Relaxed structures from a DFT study of a free-standing (-101) film of 8 cation layers cut from monoclinic (P21/c) ZrO2; with 1 × (O added as a peroxide) on each face per 35 Å² cell

They can include metastable forms, forms that only their symmetry keeps from distorting, and reference structures, such as a clean host or a free molecule. Many lattices were held, and may come from another functional. Learned potentials proposed many of the starting structures, and made any amorphous part.

A film (34 O and 16 Zr atoms), relaxed in r2SCAN+rVV10:
50
Lattice="5.2336 0 0 0 6.7597 0 0 0 31.7" pbc="T T F"
O 2.433 3.787 7.012
O 1.992 4.947 7.776
Zr 2.509 2.805 8.745
O 1.408 0.946 8.814
O 3.901 1.238 8.971
Zr 2.77 6.216 9.206
O 3.706 4.273 9.58
O 0.991 3.137 10.05
Zr 0.202 1.156 10.488
O 1.313 5.902 10.704
O 3.98 6.368 11.008
Zr 5.018 4.413 11.142
O 4.257 2.482 11.631
O 1.685 1.318 11.992
Zr 2.388 6.161 12.613
O 1.336 4.167 12.752
O 3.88 4.626 12.978
Zr 2.818 2.644 13.099
O 3.51 0.704 13.727
O 0.884 6.339 13.99
Zr 0.205 4.384 14.593
O 1.26 2.398 14.737
O 3.948 2.874 14.961
Zr 5.007 0.897 15.126
O 4.329 5.701 15.73
O 1.712 4.58 15.971
Zr 2.39 2.623 16.575
O 1.331 0.647 16.741
O 3.876 1.122 16.964
Zr 2.821 5.898 17.108
O 3.5 3.942 17.711
O 0.892 2.816 17.974
Zr 0.2 0.878 18.602
O 1.262 5.655 18.723
O 3.951 6.114 18.949
Zr 5.004 4.12 19.088
O 4.3 2.204 19.708
O 1.637 1.038 20.072
Zr 2.4 5.867 20.559
O 1.363 3.913 20.694
O 3.928 4.378 20.997
Zr 2.818 2.366 21.212
O 3.61 0.384 21.647
O 1.09 6.007 22.124
Zr 0.152 4.065 22.496
O 1.284 2.284 22.731
O 4.024 2.574 22.886
Zr 5.125 0.716 22.955
O 4.607 5.333 23.925
O 5.046 6.494 24.688

A film (34 O and 16 Zr atoms), relaxed in r2SCAN+rVV10:
50
Lattice="5.2336 0 0 0 6.7597 0 0 0 31" pbc="T T F"
O 2.483 3.77 7.016
O 2.03 4.929 7.775
Zr 2.526 2.782 8.747
O 1.43 0.921 8.816
O 3.92 1.219 8.99
Zr 2.79 6.194 9.217
O 3.705 4.241 9.615
O 0.996 3.116 10.038
Zr 0.228 1.132 10.499
O 1.331 5.882 10.707
O 4.004 6.345 11.02
Zr 5.047 4.39 11.153
O 4.314 2.452 11.673
O 1.74 1.3 11.976
Zr 2.419 6.137 12.618
O 1.374 4.146 12.745
O 3.911 4.604 12.995
Zr 2.846 2.62 13.11
O 3.504 0.67 13.776
O 0.873 6.324 13.954
Zr 0.237 4.363 14.592
O 1.281 2.384 14.723
O 3.979 2.853 14.976
Zr 5.047 0.881 15.131
O 4.421 5.665 15.794
O 1.816 4.574 15.898
Zr 2.42 2.611 16.573
O 1.377 0.647 16.707
O 3.908 1.109 16.972
Zr 2.842 5.891 17.089
O 3.43 3.907 17.812
O 0.799 2.844 17.851
Zr 0.233 0.884 18.585
O 1.266 5.64 18.646
O 3.978 6.105 18.941
Zr 5.029 4.118 19.079
O 1.91 1.133 19.756
O 4.497 2.165 19.85
Zr 2.423 5.9 20.447
O 1.362 3.952 20.699
O 3.863 4.363 20.967
Zr 2.792 2.39 21.163
O 0.642 6.231 21.458
O 3.337 0.39 21.784
Zr 0.142 4.069 22.446
O 1.274 2.241 22.636
Zr 5.075 0.637 22.803
O 4.065 2.564 22.861
O 4.396 5.578 23.701
O 0.628 5.53 23.984

A film (34 O and 16 Zr atoms), relaxed in r2SCAN+rVV10:
50
Lattice="5.2336 0 0 0 6.7597 0 0 0 30.9" pbc="T T F"
O 2.434 3.783 7.022
O 1.995 4.943 7.786
O 1.413 0.943 8.825
Zr 2.514 2.802 8.755
O 3.906 1.234 8.982
Zr 2.774 6.212 9.216
O 3.712 4.27 9.586
O 0.996 3.133 10.059
Zr 0.206 1.152 10.499
O 1.316 5.898 10.714
O 3.984 6.364 11.018
Zr 5.022 4.409 11.151
O 4.262 2.478 11.641
O 1.69 1.313 12.002
Zr 2.392 6.156 12.624
O 1.34 4.162 12.76
O 3.884 4.62 12.988
Zr 2.822 2.638 13.111
O 3.514 0.699 13.74
O 0.886 6.335 14
Zr 0.208 4.376 14.598
O 1.262 2.391 14.745
O 3.949 2.869 14.975
Zr 5.011 0.894 15.142
O 4.335 5.693 15.74
O 1.717 4.575 15.971
Zr 2.389 2.619 16.59
O 1.328 0.644 16.76
O 3.873 1.116 16.974
Zr 2.825 5.891 17.105
O 3.476 3.937 17.734
O 0.861 2.817 17.97
Zr 0.199 0.885 18.626
O 1.253 5.649 18.726
O 3.951 6.1 18.951
Zr 4.999 4.103 19.12
O 4.263 2.208 19.72
O 1.655 1.06 20.066
Zr 2.39 5.841 20.505
O 1.304 3.863 20.707
O 3.876 4.379 21.033
Zr 2.843 2.387 21.254
O 3.665 0.356 21.552
O 1.086 6.054 22.056
Zr 0.091 4.239 22.598
O 4.304 2.489 22.839
O 1.655 1.69 22.944
Zr 5.017 0.545 22.957
O 1.722 3.112 23.277
O 4.603 5.597 23.878
